Relaxed structures: Pm-3m HfRu(110) on P63mc Al4SiC4(10-10)

5 cells of HfRu(110) on 1 of Al4SiC4(10-10), with [001] along [1-210]; the film is strained by +1.6% and −4.9% in the plane and +2.3% along its normal. The learned potential PET-MAD placed the film on the substrate, for up to three pairs of terminations. DFT then relaxed up to 6 Å on each side of the interface, with the rest of the substrate held and the rest of the film rigid, and the same atoms of each slab alone.

The interface (64 Al, 64 C, 30 Hf, 30 Ru and 16 Si atoms), relaxed in r2SCAN+rVV10:
204
Lattice="3.2699 0 0 0 21.6436 0 0 0 50.4" pbc="T T F"
Al 3.267 9.301 7.519
C 3.266 11.26 7.498
Al 3.267 13.108 7.797
Al 3.265 4.296 7.943
C 3.268 6.148 7.997
C 1.633 8.721 8.334
C 1.635 19.44 8.449
Al 1.634 21.414 8.427
Al 1.631 11.005 8.489
Si 1.633 6.824 8.571
C 1.632 3.312 8.678
C 1.633 14.046 8.669
Si 1.633 17.735 8.878
C 3.269 0.304 9.231
Al 3.269 2.263 9.408
Al 3.269 19.76 9.446
Al 3.268 15.06 9.479
C 3.267 17.047 9.559
Al 1.634 9.031 10.318
C 1.633 11.206 10.417
Al 1.636 4.339 10.464
C 1.635 6.318 10.538
Al 1.636 13.099 10.496
Al 3.268 0.038 11.264
C 3.268 8.739 11.325
C 3.268 19.523 11.35
C 3.269 3.289 11.401
Si 3.269 6.875 11.402
Al 3.268 10.827 11.36
C 3.268 14.152 11.42
Si 3.268 17.68 11.476
C 1.633 0.391 12.233
Al 1.635 2.327 12.296
Al 1.633 15.107 12.337
C 1.634 17.078 12.34
Al 1.633 19.899 12.31
Al 0 4.308 13.253
C 0 6.264 13.253
Al 0 9.041 13.253
C 0 11.232 13.253
Al 0 13.139 13.253
Al 1.635 0.054 14.197
C 1.635 3.329 14.197
Si 1.635 6.856 14.197
C 1.635 8.715 14.197
Al 1.635 10.876 14.197
C 1.635 14.151 14.197
Si 1.635 17.678 14.197
C 1.635 19.537 14.197
C 0 0.411 15.141
Al 0 2.317 15.141
Al 0 15.13 15.141
C 0 17.085 15.141
Al 0 19.863 15.141
Al 1.635 4.308 16.085
C 1.635 6.264 16.085
Al 1.635 9.041 16.085
C 1.635 11.232 16.085
Al 1.635 13.139 16.085
Al 0 0.054 17.029
C 0 3.329 17.029
Si 0 6.856 17.029
C 0 8.715 17.029
Al 0 10.876 17.029
C 0 14.151 17.029
Si 0 17.678 17.029
C 0 19.537 17.029
C 1.635 0.411 17.973
Al 1.635 2.317 17.973
Al 1.635 15.13 17.973
C 1.635 17.085 17.973
Al 1.635 19.863 17.973
Al 0 4.308 18.917
C 0 6.264 18.917
Al 0 9.041 18.917
C 0 11.232 18.917
Al 0 13.139 18.917
Al 1.635 0.054 19.861
C 1.635 3.329 19.861
Si 1.635 6.856 19.861
C 1.635 8.715 19.861
Al 1.635 10.876 19.861
C 1.635 14.151 19.861
Si 1.635 17.678 19.861
C 1.635 19.537 19.861
C 0 0.411 20.805
Al 0 2.317 20.805
Al 0 15.13 20.805
C 0 17.085 20.805
Al 0 19.863 20.805
Al 1.635 4.308 21.749
C 1.635 6.264 21.749
Al 1.635 9.041 21.749
C 1.635 11.232 21.749
Al 1.635 13.139 21.749
Al 0 0.054 22.693
C 0 3.329 22.693
Si 0 6.856 22.693
C 0 8.715 22.693
Al 0 10.876 22.693
C 0 14.151 22.693
Si 0 17.678 22.693
C 0 19.537 22.693
C 1.635 0.411 23.637
Al 1.635 2.317 23.637
Al 1.635 15.13 23.637
C 1.635 17.085 23.637
Al 1.635 19.863 23.637
Al 0 4.32 24.541
C 0 6.283 24.578
Al 0 9.05 24.608
C 0 11.204 24.639
Al 0 13.112 24.555
C 1.635 3.332 25.45
Al 1.635 0.06 25.538
Si 1.635 6.883 25.53
C 1.635 14.107 25.45
Si 1.635 17.67 25.48
C 1.635 19.537 25.539
C 1.635 8.731 25.601
Al 1.635 10.82 25.633
Al 0 2.356 26.421
Al 0 15.051 26.394
C 0 17.048 26.371
C 0 0.409 26.525
Al 0 19.883 26.481
Al 1.635 4.387 27.331
C 1.636 6.325 27.392
Al 1.635 13.01 27.398
Al 1.635 9.001 27.548
C 1.635 11.107 27.611
C 0 3.393 28.17
C 0 14.046 28.166
Si 0 17.578 28.204
Al 0 0.098 28.424
Si 0.001 6.814 28.442
C 0 19.493 28.382
C 0 8.678 28.59
Al 0 10.789 28.711
Al 1.635 14.968 28.998
Al 1.635 2.519 29.06
C 1.635 16.961 29.159
Al 1.635 19.628 29.405
C 1.635 0.562 29.55
Hf 3.269 4.325 30.834
Hf 3.269 8.674 30.772
Hf 0 13.22 30.879
Ru 1.633 6.463 31.031
Ru 1.635 11.002 31.061
Hf 0 17.556 31.078
Hf 0 21.64 31.251
Ru 1.635 2.184 31.413
Ru 1.635 15.375 31.351
Ru 1.635 19.566 31.771
Hf 0 6.583 33.289
Hf 0 10.917 33.274
Ru 1.635 4.442 33.437
Ru 1.635 8.746 33.379
Ru 1.635 13.103 33.409
Hf 0 2.298 33.512
Hf 0 15.272 33.469
Ru 1.635 0.127 33.687
Ru 1.635 17.387 33.658
Hf 0 19.564 33.746
Hf 0 8.766 35.71
Hf 0 13.048 35.747
Hf 0 4.493 35.77
Ru 1.635 6.622 35.766
Ru 1.635 10.915 35.751
Ru 1.635 15.205 35.846
Hf 0 0.162 35.871
Ru 1.635 2.33 35.863
Hf 0 17.361 35.869
Ru 1.635 19.581 35.944
Ru 1.635 0.11 38.134
Hf 0 2.275 38.134
Ru 1.635 4.439 38.134
Hf 0 6.604 38.134
Ru 1.635 8.768 38.134
Hf 0 10.932 38.134
Ru 1.635 13.097 38.134
Hf 0 15.261 38.134
Ru 1.635 17.425 38.134
Hf 0 19.59 38.134
Hf 0.003 0.11 40.514
Ru 1.635 2.274 40.451
Hf 0.003 4.439 40.514
Ru 1.635 6.602 40.451
Hf 0.003 8.768 40.514
Ru 1.635 10.931 40.451
Hf 0.003 13.096 40.514
Ru 1.635 15.26 40.451
Hf 0.003 17.425 40.514
Ru 1.635 19.589 40.451
Ru 1.641 0.108 42.63
Ru 1.641 4.437 42.63
Ru 1.641 8.766 42.63
Ru 1.641 13.094 42.63
Ru 1.641 17.423 42.63
Hf 0.005 2.275 42.891
Hf 0.005 6.604 42.891
Hf 0.005 10.933 42.891
Hf 0.005 15.261 42.891
Hf 0.005 19.59 42.891

The slab of P63mc Al4SiC4(10-10) alone (64 Al, 64 C and 16 Si atoms), relaxed in r2SCAN+rVV10:
144
Lattice="3.2699 0 0 0 21.6436 0 0 0 35.84" pbc="T T F"
Al 3.267 9.301 6.995
C 3.266 11.26 6.973
Al 3.267 13.108 7.272
Al 3.265 4.296 7.419
C 3.268 6.148 7.472
C 1.633 8.721 7.809
C 1.635 19.44 7.924
Al 1.634 21.414 7.902
Si 1.633 6.824 8.046
Al 1.631 11.005 7.964
C 1.633 14.046 8.144
C 1.632 3.312 8.154
Si 1.633 17.735 8.353
C 3.269 0.304 8.706
Al 3.269 2.263 8.884
Al 3.269 19.76 8.922
Al 3.268 15.06 8.954
C 3.267 17.047 9.034
Al 1.634 9.031 9.793
Al 1.636 4.339 9.939
C 1.633 11.206 9.892
C 1.635 6.318 10.014
Al 1.636 13.099 9.971
Al 3.268 0.038 10.739
C 3.268 8.739 10.8
Al 3.268 10.827 10.835
C 3.268 19.523 10.825
C 3.269 3.289 10.877
Si 3.269 6.875 10.877
C 3.268 14.152 10.896
Si 3.268 17.68 10.952
C 1.633 0.391 11.708
Al 1.635 2.327 11.772
Al 1.633 15.107 11.813
C 1.634 17.078 11.815
Al 1.633 19.899 11.786
Al 0 4.308 12.729
C 0 6.264 12.729
Al 0 9.041 12.729
C 0 11.232 12.729
Al 0 13.139 12.729
Al 1.635 0.054 13.673
C 1.635 3.329 13.673
Si 1.635 6.856 13.673
C 1.635 8.715 13.673
Al 1.635 10.876 13.673
C 1.635 14.151 13.673
Si 1.635 17.678 13.673
C 1.635 19.537 13.673
C 0 0.411 14.617
Al 0 2.317 14.617
Al 0 15.13 14.617
C 0 17.085 14.617
Al 0 19.863 14.617
Al 1.635 4.308 15.56
C 1.635 6.264 15.56
Al 1.635 9.041 15.56
C 1.635 11.232 15.56
Al 1.635 13.139 15.56
Al 0 0.054 16.504
C 0 3.329 16.504
Si 0 6.856 16.504
C 0 8.715 16.504
Al 0 10.876 16.504
C 0 14.151 16.504
Si 0 17.678 16.504
C 0 19.537 16.504
C 1.635 0.411 17.448
Al 1.635 2.317 17.448
Al 1.635 15.13 17.448
C 1.635 17.085 17.448
Al 1.635 19.863 17.448
Al 0 4.308 18.392
C 0 6.264 18.392
Al 0 9.041 18.392
C 0 11.232 18.392
Al 0 13.139 18.392
Al 1.635 0.054 19.336
C 1.635 3.329 19.336
Si 1.635 6.856 19.336
C 1.635 8.715 19.336
Al 1.635 10.876 19.336
C 1.635 14.151 19.336
Si 1.635 17.678 19.336
C 1.635 19.537 19.336
C 0 0.411 20.28
Al 0 2.317 20.28
Al 0 15.13 20.28
C 0 17.085 20.28
Al 0 19.863 20.28
Al 1.635 4.308 21.224
C 1.635 6.264 21.224
Al 1.635 9.041 21.224
C 1.635 11.232 21.224
Al 1.635 13.139 21.224
Al 0 0.054 22.168
C 0 3.329 22.168
Si 0 6.856 22.168
C 0 8.715 22.168
Al 0 10.876 22.168
C 0 14.151 22.168
Si 0 17.678 22.168
C 0 19.537 22.168
C 1.635 0.411 23.112
Al 1.635 2.317 23.112
Al 1.635 15.13 23.112
C 1.635 17.085 23.112
Al 1.635 19.863 23.112
Al 0 4.277 24.038
C 0 6.254 24.026
Al 0 9.081 24.062
C 0 11.215 24.131
Al 0 13.158 24.074
C 1.635 3.336 24.95
Si 1.635 6.853 24.899
Al 1.635 0.008 25.015
C 1.635 8.704 25.029
C 1.635 14.104 24.965
Si 1.635 17.699 24.968
C 1.635 19.562 25.04
Al 1.635 10.871 25.1
C 0 17.142 25.829
Al 0 2.271 25.894
Al 0 15.175 25.918
C 0 0.378 25.972
Al 0 19.852 26.044
C 1.635 6.223 26.801
Al 1.635 4.224 26.893
Al 1.635 8.935 26.942
Al 1.635 13.12 26.945
C 1.635 11.14 27.123
Si 0 6.906 27.498
C 0 3.243 27.716
C 0 14.129 27.691
Si 3.269 17.641 27.802
Al 0 0.143 27.911
C 0 8.617 27.943
Al 0 10.615 27.937
C 0 19.547 28.02
Al 1.635 15.146 28.446
C 1.634 17.002 28.421
Al 1.635 2.272 28.599
C 1.635 0.418 28.91
Al 1.635 20.07 28.87

The strained slab of Pm-3m HfRu(110) alone (30 Hf and 30 Ru atoms), relaxed in r2SCAN+rVV10:
60
Lattice="3.2699 0 0 0 21.6436 0 0 0 25.6" pbc="T T F"
Hf 0.004 0.1 6.936
Hf 0.004 4.429 6.936
Hf 0.004 8.757 6.936
Hf 0.004 13.086 6.936
Hf 0.004 17.415 6.936
Ru 1.639 2.264 7.182
Ru 1.639 6.592 7.182
Ru 1.639 10.921 7.182
Ru 1.639 15.25 7.182
Ru 1.639 19.578 7.182
Hf 0.002 2.264 9.294
Hf 0.002 6.593 9.294
Hf 0.002 10.922 9.294
Hf 0.002 15.251 9.294
Hf 0.002 19.579 9.294
Ru 1.637 0.1 9.358
Ru 1.637 4.429 9.358
Ru 1.637 8.757 9.358
Ru 1.637 13.086 9.358
Ru 1.637 17.415 9.358
Hf 0.002 0.101 11.642
Hf 0.002 4.429 11.642
Hf 0.002 8.758 11.642
Hf 0.002 13.087 11.642
Hf 0.002 17.415 11.642
Ru 1.637 2.265 11.664
Ru 1.637 6.593 11.664
Ru 1.637 10.922 11.664
Ru 1.637 15.251 11.664
Ru 1.637 19.58 11.664
Ru 1.637 0.101 13.964
Hf 0.002 2.265 13.964
Ru 1.637 4.43 13.964
Hf 0.002 6.594 13.964
Ru 1.637 8.758 13.964
Hf 0.002 10.923 13.964
Ru 1.637 13.087 13.964
Hf 0.002 15.251 13.964
Ru 1.637 17.416 13.964
Hf 0.002 19.58 13.964
Hf 0.004 0.101 16.344
Ru 1.637 2.264 16.281
Hf 0.004 4.429 16.344
Ru 1.637 6.593 16.281
Hf 0.004 8.758 16.344
Ru 1.637 10.922 16.281
Hf 0.004 13.087 16.344
Ru 1.637 15.25 16.281
Hf 0.004 17.416 16.344
Ru 1.637 19.579 16.281
Ru 1.642 0.099 18.46
Ru 1.642 4.427 18.46
Ru 1.642 8.756 18.46
Ru 1.642 13.085 18.46
Ru 1.642 17.413 18.46
Hf 0.007 2.266 18.721
Hf 0.007 6.595 18.721
Hf 0.007 10.923 18.721
Hf 0.007 15.252 18.721
Hf 0.007 19.581 18.721
